Relaxed surfaces of Cr2B (I4/mcm)

Miller indices refer to the conventional cell with roughly a = 5.2 Å, c = 4.3 Å. A slab's termination, or an adsorbate's site, needn't be the most stable one. Unless it was free, the lattice is the bulk crystal's, which may come from another functional.

A (211) slab with N added as an adsorbate (16 B, 32 Cr and 1 N atoms), relaxed in r2SCAN with the first 24 atoms held:
49
Lattice="3.2263 6.5718 0 -5.1528 6.5718 0 0 0 21.3209" pbc="T T F"
B -2.522 4.336 6.014
B 1.667 4.336 6.014
Cr -4.603 7.459 6.302
Cr -0.413 7.459 6.302
Cr -0.457 4.782 6.424
Cr -1.42 11.353 6.424
Cr -1.435 2.487 6.523
B 0.695 3.005 6.496
Cr -2.398 9.059 6.523
B -0.268 9.577 6.496
Cr -2.533 6.309 6.696
Cr 1.657 6.309 6.696
B -0.644 1.118 8.048
B -1.607 7.69 8.048
Cr -2.572 4.254 8.147
Cr 1.618 4.254 8.147
Cr -3.687 8.179 8.299
Cr 0.503 8.179 8.299
Cr -0.473 5.888 8.393
Cr -1.436 12.459 8.393
Cr -0.466 3.215 8.633
Cr -1.43 9.787 8.633
B -2.559 6.333 8.861
B 1.631 6.333 8.861
B 0.512 4.668 9.969
B -0.454 11.225 9.974
Cr -0.608 1.214 10.163
Cr -1.569 7.792 10.177
Cr -1.579 5.106 10.429
Cr -2.532 11.681 10.438
Cr -3.513 9.383 10.503
Cr 0.67 9.405 10.524
Cr -3.662 6.731 10.659
Cr 0.53 6.766 10.654
B -0.452 3.297 10.784
B -1.424 9.885 10.809
Cr 0.486 4.765 12.149
Cr -0.463 11.24 12.149
B -2.705 7.982 12.218
B 1.489 8.036 12.229
Cr -0.585 8.564 12.304
Cr 0.395 1.927 12.389
Cr -1.574 6.223 12.371
Cr 2.61 6.221 12.365
Cr -1.53 3.547 12.631
Cr -2.681 10.088 12.591
B -3.688 6.644 12.77
B 0.481 6.742 12.773
N 0.461 3.421 13.375

A (211) slab with N added as an adsorbate (16 B, 32 Cr and 1 N atoms), relaxed in r2SCAN with the first 24 atoms held:
49
Lattice="3.2263 6.5718 0 -5.1528 6.5718 0 0 0 21.3209" pbc="T T F"
B -2.522 4.336 6.014
B 1.667 4.336 6.014
Cr -4.603 7.459 6.302
Cr -0.413 7.459 6.302
Cr -0.457 4.782 6.424
Cr -1.42 11.353 6.424
Cr -1.435 2.487 6.523
B 0.695 3.005 6.496
Cr -2.398 9.059 6.523
B -0.268 9.577 6.496
Cr -2.533 6.309 6.696
Cr 1.657 6.309 6.696
B -0.644 1.118 8.048
B -1.607 7.69 8.048
Cr -2.572 4.254 8.147
Cr 1.618 4.254 8.147
Cr -3.687 8.179 8.299
Cr 0.503 8.179 8.299
Cr -0.473 5.888 8.393
Cr -1.436 12.459 8.393
Cr -0.466 3.215 8.633
Cr -1.43 9.787 8.633
B -2.559 6.333 8.861
B 1.631 6.333 8.861
B -0.445 11.239 9.939
B 0.514 4.657 9.975
Cr -0.61 1.214 10.208
Cr -1.566 7.787 10.187
Cr -1.578 5.114 10.414
Cr -2.526 11.663 10.436
Cr -3.518 9.391 10.494
Cr 0.687 9.386 10.509
Cr 0.543 6.715 10.688
Cr -3.663 6.757 10.665
B -0.433 3.325 10.782
B -1.395 9.873 10.759
Cr -3.62 4.677 12.07
Cr 0.433 4.713 12.171
Cr 0.381 1.932 12.272
B -2.709 7.997 12.309
B 1.474 7.987 12.339
Cr -0.596 8.545 12.306
Cr -1.596 6.213 12.396
Cr -1.652 3.545 12.52
Cr 2.614 6.2 12.496
Cr -2.516 10.101 12.586
B -3.702 6.675 12.781
B 0.375 6.765 12.79
N 1.868 4.845 13.443

A (211) slab (16 B and 32 Cr atoms), relaxed in r2SCAN with the first 24 atoms held:
48
Lattice="3.2263 6.5718 0 -5.1528 6.5718 0 0 0 21.3209" pbc="T T F"
B -2.522 4.336 6.014
B 1.667 4.336 6.014
Cr -4.603 7.459 6.302
Cr -0.413 7.459 6.302
Cr -0.457 4.782 6.424
Cr -1.42 11.353 6.424
Cr -1.435 2.487 6.523
B 0.695 3.005 6.496
Cr -2.398 9.059 6.523
B -0.268 9.577 6.496
Cr -2.533 6.309 6.696
Cr 1.657 6.309 6.696
B -0.644 1.118 8.048
B -1.607 7.69 8.048
Cr -2.572 4.254 8.147
Cr 1.618 4.254 8.147
Cr -3.687 8.179 8.299
Cr 0.503 8.179 8.299
Cr -0.473 5.888 8.393
Cr -1.436 12.459 8.393
Cr -0.466 3.215 8.633
Cr -1.43 9.787 8.633
B -2.559 6.333 8.861
B 1.631 6.333 8.861
B 0.52 4.666 9.961
B -0.443 11.239 9.961
Cr -0.609 1.213 10.189
Cr -1.572 7.784 10.189
Cr -1.566 5.111 10.429
Cr -2.529 11.684 10.429
Cr -3.505 9.392 10.521
Cr 0.684 9.392 10.521
Cr -3.656 6.746 10.672
Cr 0.533 6.746 10.671
B -0.432 3.309 10.775
B -1.396 9.881 10.774
Cr 0.494 4.691 12.127
Cr -0.468 11.263 12.127
Cr 0.361 1.943 12.298
B -2.734 7.996 12.326
B 1.456 7.996 12.324
Cr -0.603 8.514 12.298
Cr -1.582 6.221 12.396
Cr 2.609 6.222 12.395
Cr -1.625 3.542 12.519
Cr -2.589 10.115 12.518
B -3.705 6.665 12.805
B 0.483 6.666 12.804

A (101) slab (6 B and 12 Cr atoms), relaxed in r2SCAN:
18
Lattice="4.1896 0 0 -1.0754 4.0492 0 0 0 22.9912" pbc="T T F"
Cr 0.491 1.601 7.315
B -0.425 3.536 7.464
Cr 2.684 0.094 7.741
Cr 2.614 2.223 8.73
B 0.508 2.846 9.021
Cr 0.558 0.672 9.318
Cr 2.675 0.076 10.391
B 1.652 1.961 10.72
Cr -0.465 2.529 10.946
Cr 0.577 0.607 12.046
B 2.65 1.175 12.271
Cr 1.627 3.06 12.6
Cr -0.445 2.464 13.673
B 3.794 0.29 13.97
Cr 1.687 0.913 14.262
Cr 1.618 3.042 15.25
B -0.538 3.649 15.527
Cr -0.379 1.535 15.676

A (101) slab with N added as an adsorbate (12 B, 24 Cr and 1 N atoms), relaxed in r2SCAN with the first 22 atoms held:
37
Lattice="3.1141 4.0492 0 -5.265 4.0492 0 0 0 22.9912" pbc="T T F"
Cr 0.491 1.601 6.065
Cr -0.585 5.65 6.065
B -0.425 3.536 6.214
B -1.501 7.585 6.214
Cr -2.581 4.143 6.491
Cr 1.609 4.143 6.491
Cr -1.575 2.223 7.48
Cr -2.651 6.272 7.48
B -3.682 2.846 7.771
B 0.508 2.846 7.771
Cr -4.707 4.721 8.068
Cr -0.518 4.721 8.068
Cr -2.59 4.125 9.141
Cr 1.599 4.125 9.141
B -2.538 1.961 9.47
B -3.613 6.01 9.47
Cr -0.465 2.529 9.696
Cr -1.54 6.578 9.696
Cr -4.688 4.656 10.796
Cr -0.499 4.656 10.796
B -2.615 5.224 11.021
B 1.575 5.224 11.021
Cr -2.559 3.06 11.36
Cr 1.623 3.051 11.357
Cr -0.447 2.469 12.434
Cr -1.51 6.517 12.464
B -1.45 4.339 12.724
B 2.672 4.33 12.709
Cr -3.607 4.952 12.889
Cr 0.619 4.978 13.053
Cr 1.682 2.978 14.107
Cr -2.552 3.088 14.066
B -0.509 3.654 14.263
Cr -0.369 1.52 14.426
Cr -1.656 5.529 14.462
B -4.61 3.659 14.551
N -3.669 4.799 14.828

A (101) slab with N added as an adsorbate (12 B, 24 Cr and 1 N atoms), relaxed in r2SCAN with the first 22 atoms held:
37
Lattice="3.1141 4.0492 0 -5.265 4.0492 0 0 0 22.9912" pbc="T T F"
Cr 0.491 1.601 6.065
Cr -0.585 5.65 6.065
B -0.425 3.536 6.214
B -1.501 7.585 6.214
Cr -2.581 4.143 6.491
Cr 1.609 4.143 6.491
Cr -1.575 2.223 7.48
Cr -2.651 6.272 7.48
B -3.682 2.846 7.771
B 0.508 2.846 7.771
Cr -4.707 4.721 8.068
Cr -0.518 4.721 8.068
Cr -2.59 4.125 9.141
Cr 1.599 4.125 9.141
B -2.538 1.961 9.47
B -3.613 6.01 9.47
Cr -0.465 2.529 9.696
Cr -1.54 6.578 9.696
Cr -4.688 4.656 10.796
Cr -0.499 4.656 10.796
B -2.615 5.224 11.021
B 1.575 5.224 11.021
Cr -2.578 3.052 11.335
Cr 1.634 3.057 11.351
Cr -1.517 6.531 12.391
Cr -0.456 2.476 12.456
B -1.531 4.382 12.619
B -0.4 0.316 12.744
Cr -3.588 4.942 12.983
Cr 0.59 4.961 13.041
Cr 1.706 2.981 13.969
Cr -2.595 3.057 14.058
B -1.603 7.674 14.239
Cr -0.398 1.632 14.47
Cr -1.484 5.43 14.452
B -0.021 3.742 14.728
N -1.286 3.471 15.273
